Relaxed crystal structures

NaMnCl3 (R3c), relaxed in r2SCAN+U:
{"group": "R3c", "cell": {"a": 6.721, "c": 17.638}, "sites": [["Mn", "6a", 0, 0, 0], ["Na", "6a", 0, 0, 0.2954], ["Cl", "18b", 0.0528, 0.3426, 0.0748]]}

NaMnCl3 (P-6c2), relaxed in r2SCAN+U:
{"group": "P-6c2", "cell": {"a": 6.595, "c": 6.515}, "sites": [["Mn", "2a", 0, 0, 0], ["Na", "2c", "1/3", "2/3", 0], ["Cl", "6k", 0.2943, -0.0116, 0.25]]}

MnCl3 (C2/c), relaxed in r2SCAN+U:
{"group": "C2/c", "cell": {"a": 10.756, "b": 5.997, "c": 8.779, "beta": 140.88}, "sites": [["Mn", "4a", 0, 0, 0], ["Cl", "4e", 0, 0.158, 0.25], ["Cl", "8f", 0.3341, 0.1904, 0.2597]]}

LiMnCl3 (C2/m), relaxed in r2SCAN+U:
{"group": "C2/m", "cell": {"a": 11.884, "b": 5.167, "c": 7.374, "beta": 109.2}, "sites": [["Mn", "4i", 0.1617, 0, 0.0906], ["Li", "4i", 0.1668, 0, 0.5707], ["Cl", "4i", 0.3168, 0, 0.914], ["Cl", "4i", -0.0015, 0, 0.2366], ["Cl", "4i", 0.3172, 0, 0.4071]]}

MnCl2 (P42/nmc), relaxed in r2SCAN+U:
{"group": "P4_2/nmc", "origin": 1, "cell": {"a": 3.923, "c": 10.603}, "sites": [["Mn", "2a", 0, 0, 0], ["Cl", "4d", 0, 0.5, 0.1273]]}
